Relaxed structures from a DFT study of Rh(CH2CHCH2) adsorbed on Rh(111)

They can include metastable forms and reference structures, such as a clean host or a free molecule. Learned potentials proposed many of the starting structures, and made any amorphous part.

A slab (C3H5Rh65), relaxed in rev-vdW-DF2 with the first 32 atoms held:
73
Lattice="10.7803 0 0 -5.3901 9.336 0 0 0 25" pbc="T T F"
Rh 0 1.556 6
Rh 2.695 1.556 6
Rh 5.39 1.556 6
Rh 8.085 1.556 6
Rh -1.347 3.89 6
Rh 1.347 3.89 6
Rh 4.043 3.89 6
Rh 6.738 3.89 6
Rh -2.695 6.224 6
Rh 0 6.224 6
Rh 2.695 6.224 6
Rh 5.39 6.224 6
Rh -4.043 8.558 6
Rh -1.348 8.558 6
Rh 1.348 8.558 6
Rh 4.043 8.558 6
Rh 1.347 0.778 8.2
Rh 4.043 0.778 8.2
Rh 6.738 0.778 8.2
Rh 9.433 0.778 8.2
Rh 0 3.112 8.2
Rh 2.695 3.112 8.2
Rh 5.39 3.112 8.2
Rh 8.085 3.112 8.2
Rh -1.347 5.446 8.2
Rh 1.347 5.446 8.2
Rh 4.043 5.446 8.2
Rh 6.738 5.446 8.2
Rh -2.695 7.78 8.2
Rh 0 7.78 8.2
Rh 2.695 7.78 8.2
Rh 5.39 7.78 8.2
Rh 2.692 0.002 10.368
Rh 5.382 0.014 10.379
Rh 8.079 0.003 10.366
Rh 10.774 0.002 10.367
Rh 1.342 2.34 10.366
Rh 4.037 2.337 10.361
Rh 6.73 2.34 10.364
Rh 9.426 2.337 10.368
Rh 0 4.67 10.371
Rh 2.696 4.663 10.381
Rh 5.386 4.667 10.37
Rh 8.077 4.67 10.366
Rh -1.352 7.01 10.37
Rh 1.342 7.006 10.37
Rh 4.036 7.005 10.366
Rh 6.73 7.005 10.368
Rh 2.629 1.53 12.543
Rh -0.021 1.56 12.536
Rh 8.076 1.562 12.534
Rh -1.358 3.896 12.535
Rh 6.736 3.898 12.533
Rh -2.701 6.228 12.534
Rh -0.013 6.23 12.536
Rh 2.683 6.234 12.536
Rh 5.38 6.226 12.534
Rh -4.057 8.555 12.537
Rh -1.355 8.565 12.549
Rh 1.34 8.554 12.537
Rh 4.034 8.56 12.533
Rh 5.419 1.541 12.552
Rh 1.337 3.893 12.55
Rh 4.033 3.931 12.553
Rh 3.899 2.251 14.532
H 6.278 2.107 15.696
H 4.96 4.37 15.718
C 5.333 1.663 16.022
C 4.111 3.763 16.045
H 5.372 0.597 16.254
H 3.205 4.32 16.295
C 4.308 2.466 16.591
H 3.538 2.011 17.222

A slab (C3H5Rh65), relaxed in rev-vdW-DF2 with the first 32 atoms held:
73
Lattice="10.7803 0 0 -5.3901 9.336 0 0 0 25" pbc="T T F"
Rh 0 1.556 6
Rh 2.695 1.556 6
Rh 5.39 1.556 6
Rh 8.085 1.556 6
Rh -1.347 3.89 6
Rh 1.347 3.89 6
Rh 4.043 3.89 6
Rh 6.738 3.89 6
Rh -2.695 6.224 6
Rh 0 6.224 6
Rh 2.695 6.224 6
Rh 5.39 6.224 6
Rh -4.043 8.558 6
Rh -1.348 8.558 6
Rh 1.348 8.558 6
Rh 4.043 8.558 6
Rh 1.347 0.778 8.2
Rh 4.043 0.778 8.2
Rh 6.738 0.778 8.2
Rh 9.433 0.778 8.2
Rh 0 3.112 8.2
Rh 2.695 3.112 8.2
Rh 5.39 3.112 8.2
Rh 8.085 3.112 8.2
Rh -1.347 5.446 8.2
Rh 1.347 5.446 8.2
Rh 4.043 5.446 8.2
Rh 6.738 5.446 8.2
Rh -2.695 7.78 8.2
Rh 0 7.78 8.2
Rh 2.695 7.78 8.2
Rh 5.39 7.78 8.2
Rh 2.689 0.005 10.368
Rh 5.385 0.004 10.367
Rh 8.078 0.005 10.368
Rh 10.774 0.006 10.366
Rh -1.349 2.339 10.37
Rh 1.339 2.338 10.364
Rh 4.037 2.338 10.366
Rh 6.732 2.338 10.366
Rh -2.69 4.67 10.381
Rh -0.006 4.672 10.361
Rh 2.679 4.668 10.379
Rh 5.384 4.671 10.37
Rh -1.356 7.004 10.365
Rh 1.344 7.003 10.368
Rh 4.034 7.002 10.37
Rh 6.736 7.001 10.371
Rh -0.008 1.553 12.533
Rh 2.685 1.56 12.534
Rh 5.384 1.563 12.533
Rh 8.079 1.564 12.534
Rh 4.043 3.899 12.537
Rh 6.723 3.896 12.536
Rh -2.704 6.232 12.55
Rh 2.685 6.226 12.55
Rh 5.379 6.232 12.536
Rh -0.011 6.295 12.543
Rh -4.053 8.564 12.535
Rh -1.362 8.574 12.536
Rh 1.343 8.573 12.537
Rh 4.036 8.561 12.534
Rh -1.386 3.879 12.554
Rh 1.376 3.872 12.551
Rh 0.012 4.836 14.532
H -1.27 2.846 15.726
H 1.354 2.864 15.695
C -1.178 3.886 16.049
C 1.253 3.904 16.019
H 2.19 4.416 16.249
H -2.116 4.384 16.3
C 0.041 4.377 16.592
H 0.043 5.273 17.22

A slab (C3H5Rh65), relaxed in rev-vdW-DF2 with the first 32 atoms held:
73
Lattice="10.7803 0 0 -5.3901 9.336 0 0 0 25" pbc="T T F"
Rh 0 1.556 6
Rh 2.695 1.556 6
Rh 5.39 1.556 6
Rh 8.085 1.556 6
Rh -1.347 3.89 6
Rh 1.347 3.89 6
Rh 4.043 3.89 6
Rh 6.738 3.89 6
Rh -2.695 6.224 6
Rh 0 6.224 6
Rh 2.695 6.224 6
Rh 5.39 6.224 6
Rh -4.043 8.558 6
Rh -1.348 8.558 6
Rh 1.348 8.558 6
Rh 4.043 8.558 6
Rh 1.347 0.778 8.2
Rh 4.043 0.778 8.2
Rh 6.738 0.778 8.2
Rh 9.433 0.778 8.2
Rh 0 3.112 8.2
Rh 2.695 3.112 8.2
Rh 5.39 3.112 8.2
Rh 8.085 3.112 8.2
Rh -1.347 5.446 8.2
Rh 1.347 5.446 8.2
Rh 4.043 5.446 8.2
Rh 6.738 5.446 8.2
Rh -2.695 7.78 8.2
Rh 0 7.78 8.2
Rh 2.695 7.78 8.2
Rh 5.39 7.78 8.2
Rh 5.385 0.003 10.367
Rh 1.34 2.333 10.365
Rh 4.034 2.339 10.364
Rh 6.733 2.334 10.366
Rh 9.43 2.331 10.366
Rh -0.004 4.671 10.363
Rh 2.693 4.677 10.365
Rh 5.389 4.684 10.384
Rh 8.075 4.665 10.355
Rh -1.359 7.006 10.372
Rh 1.347 7.007 10.367
Rh 4.047 7.015 10.384
Rh 6.731 7.006 10.361
Rh -2.709 9.33 10.385
Rh 2.704 9.33 10.377
Rh 5.375 9.326 10.385
Rh -0.013 1.582 12.529
Rh 2.696 1.575 12.535
Rh 5.381 1.561 12.533
Rh 8.07 1.57 12.527
Rh -1.355 3.892 12.532
Rh 1.347 3.896 12.535
Rh 4.035 3.894 12.534
Rh 6.732 3.887 12.538
Rh -2.631 6.183 12.547
Rh 0.005 6.231 12.537
Rh 2.679 6.225 12.529
Rh -1.354 8.558 12.55
Rh 1.326 8.564 12.528
Rh 5.356 6.198 12.553
Rh -4.047 8.644 12.551
Rh 4.024 8.566 12.688
Rh -4.029 7.163 14.466
C 4.023 8.603 14.808
H 2.949 8.485 15.023
H 9.753 0.278 15.08
H 4.339 6.566 15.533
C 4.825 7.546 15.454
C 5.938 7.807 16.291
H -4.544 8.84 16.499
H 6.229 7.068 17.047

A slab (C3H5Rh65), relaxed in rev-vdW-DF2 with the first 32 atoms held:
73
Lattice="10.7803 0 0 -5.3901 9.336 0 0 0 25" pbc="T T F"
Rh 0 1.556 6
Rh 2.695 1.556 6
Rh 5.39 1.556 6
Rh 8.085 1.556 6
Rh -1.347 3.89 6
Rh 1.347 3.89 6
Rh 4.043 3.89 6
Rh 6.738 3.89 6
Rh -2.695 6.224 6
Rh 0 6.224 6
Rh 2.695 6.224 6
Rh 5.39 6.224 6
Rh -4.043 8.558 6
Rh -1.348 8.558 6
Rh 1.348 8.558 6
Rh 4.043 8.558 6
Rh 1.347 0.778 8.2
Rh 4.043 0.778 8.2
Rh 6.738 0.778 8.2
Rh 9.433 0.778 8.2
Rh 0 3.112 8.2
Rh 2.695 3.112 8.2
Rh 5.39 3.112 8.2
Rh 8.085 3.112 8.2
Rh -1.347 5.446 8.2
Rh 1.347 5.446 8.2
Rh 4.043 5.446 8.2
Rh 6.738 5.446 8.2
Rh -2.695 7.78 8.2
Rh 0 7.78 8.2
Rh 2.695 7.78 8.2
Rh 5.39 7.78 8.2
Rh 2.688 0.004 10.366
Rh 5.384 0.005 10.366
Rh 8.084 0.002 10.37
Rh 10.771 0.002 10.373
Rh 1.342 2.341 10.373
Rh 4.037 2.343 10.373
Rh 6.733 2.337 10.368
Rh 9.428 2.337 10.367
Rh -0.002 4.668 10.37
Rh 2.69 4.674 10.367
Rh 5.384 4.672 10.367
Rh 8.08 4.67 10.368
Rh -1.355 7.005 10.366
Rh 1.333 7.011 10.355
Rh 4.034 7.004 10.367
Rh 6.727 7.003 10.373
Rh -0.005 1.559 12.534
Rh 2.691 1.56 12.534
Rh 5.382 1.559 12.533
Rh 8.081 1.556 12.534
Rh -1.35 3.894 12.533
Rh 6.746 3.885 12.535
Rh -2.701 6.23 12.533
Rh -0.004 6.228 12.532
Rh 2.667 6.24 12.549
Rh -4.048 8.56 12.533
Rh -1.355 8.562 12.53
Rh 1.342 8.559 12.532
Rh 1.343 3.891 12.552
Rh 4.053 3.878 12.562
Rh 5.407 6.221 12.561
Rh 4.039 8.561 12.553
Rh 3.898 5.537 14.58
H 5.026 3.392 15.66
H 6.316 5.672 15.665
C 4.18 3.98 16.026
C 5.375 6.092 16.031
H 3.288 3.406 16.284
H 5.407 7.153 16.291
C 4.381 5.26 16.614
H 3.628 5.683 17.286

A slab (C3H5Rh65), relaxed in rev-vdW-DF2 with the first 32 atoms held:
73
Lattice="10.7803 0 0 -5.3901 9.336 0 0 0 25" pbc="T T F"
Rh 0 1.556 6
Rh 2.695 1.556 6
Rh 5.39 1.556 6
Rh 8.085 1.556 6
Rh -1.347 3.89 6
Rh 1.347 3.89 6
Rh 4.043 3.89 6
Rh 6.738 3.89 6
Rh -2.695 6.224 6
Rh 0 6.224 6
Rh 2.695 6.224 6
Rh 5.39 6.224 6
Rh -4.043 8.558 6
Rh -1.348 8.558 6
Rh 1.348 8.558 6
Rh 4.043 8.558 6
Rh 1.347 0.778 8.2
Rh 4.043 0.778 8.2
Rh 6.738 0.778 8.2
Rh 9.433 0.778 8.2
Rh 0 3.112 8.2
Rh 2.695 3.112 8.2
Rh 5.39 3.112 8.2
Rh 8.085 3.112 8.2
Rh -1.347 5.446 8.2
Rh 1.347 5.446 8.2
Rh 4.043 5.446 8.2
Rh 6.738 5.446 8.2
Rh -2.695 7.78 8.2
Rh 0 7.78 8.2
Rh 2.695 7.78 8.2
Rh 5.39 7.78 8.2
Rh 5.373 0.007 10.346
Rh 2.683 -0.001 10.368
Rh 1.339 2.339 10.363
Rh 4.036 2.345 10.366
Rh 6.731 2.34 10.367
Rh 9.423 2.337 10.37
Rh -0.005 4.677 10.372
Rh 2.695 4.677 10.369
Rh 5.386 4.685 10.383
Rh 8.076 4.674 10.362
Rh -1.354 7.006 10.369
Rh 1.349 7.009 10.371
Rh 4.045 6.995 10.375
Rh 6.721 6.998 10.382
Rh 2.691 9.329 10.375
Rh 5.378 9.328 10.375
Rh -0.006 1.561 12.529
Rh 2.687 1.56 12.535
Rh 5.385 1.553 12.527
Rh 8.072 1.579 12.545
Rh -1.349 3.897 12.534
Rh 1.341 3.893 12.529
Rh 4.027 3.887 12.527
Rh 6.739 3.89 12.527
Rh -2.687 6.229 12.527
Rh -0.012 6.239 12.549
Rh -4.05 8.575 12.527
Rh -1.347 8.567 12.53
Rh 2.691 6.194 12.564
Rh 1.32 8.601 12.569
Rh 4.04 8.582 12.568
Rh 5.395 6.231 12.684
Rh 2.679 7.631 14.534
C 5.42 6.182 14.804
H 6.498 6.297 15.005
H 5.084 5.17 15.077
C 4.631 7.239 15.462
H 5.12 8.218 15.535
C 3.54 6.974 16.328
H 3.249 5.939 16.539
H 3.271 7.709 17.096
